Relaxed structures: P-3m1 SrMg2N2(0001) on P63/mmc MoTe2(0001)

1 cell of SrMg2N2(0001) on 1 of MoTe2(0001), with [1-210] along [11-20]; the film is strained by −1.6% and −1.6% in the plane and +1.0% along its normal. The learned potential PET-MAD placed the film on the substrate, for up to three pairs of terminations. DFT then relaxed up to 6 Å on each side of the interface, with the rest of the substrate held and the rest of the film rigid, and the same atoms of each slab alone.

The interface (6 Mg, 4 Mo, 6 N, 3 Sr and 8 Te atoms), relaxed in r2SCAN+rVV10:
27
Lattice="3.5458 0 0 -1.7729 3.0708 0 0 0 60.48" pbc="T T F"
Te 1.768 1.024 7.547
Mo -0.007 2.048 9.336
Te 1.767 1.024 11.13
Te 0 2.047 14.608
Mo 1.773 1.024 16.403
Te 0 2.047 18.198
Te 1.773 1.024 21.727
Mo 0 2.047 23.523
Te 1.773 1.024 25.318
Te -0.052 2.016 28.799
Mo 1.72 0.991 30.596
Te -0.053 2.015 32.377
Mg -0.129 1.967 35.401
N 1.644 2.99 36.042
Sr 1.641 0.941 37.774
N -0.135 1.963 39.582
Mg 1.639 2.986 40.138
Mg -0.136 1.962 41.822
N 1.637 2.986 42.387
Sr 1.637 0.939 44.181
N -0.136 1.962 45.975
Mg 1.637 2.986 46.54
Mg -0.136 1.962 48.221
N 1.638 2.987 48.771
Sr 1.637 0.95 50.58
N -0.135 1.961 52.358
Mg 1.637 2.985 52.954

The strained slab of P-3m1 SrMg2N2(0001) alone (6 Mg, 6 N and 3 Sr atoms), relaxed in r2SCAN+rVV10:
15
Lattice="3.5458 0 0 -1.7729 3.0708 0 0 0 30.72" pbc="T T F"
Mg -0.158 1.952 6.595
N 1.615 2.976 7.195
Sr 1.617 0.929 8.964
N -0.157 1.952 10.754
Mg 1.616 2.976 11.319
Mg -0.157 1.952 13
N 1.616 2.975 13.565
Sr 1.616 0.928 15.358
N -0.157 1.952 17.153
Mg 1.616 2.975 17.717
Mg -0.157 1.952 19.399
N 1.617 2.977 19.948
Sr 1.615 0.939 21.758
N -0.156 1.951 23.536
Mg 1.616 2.975 24.132
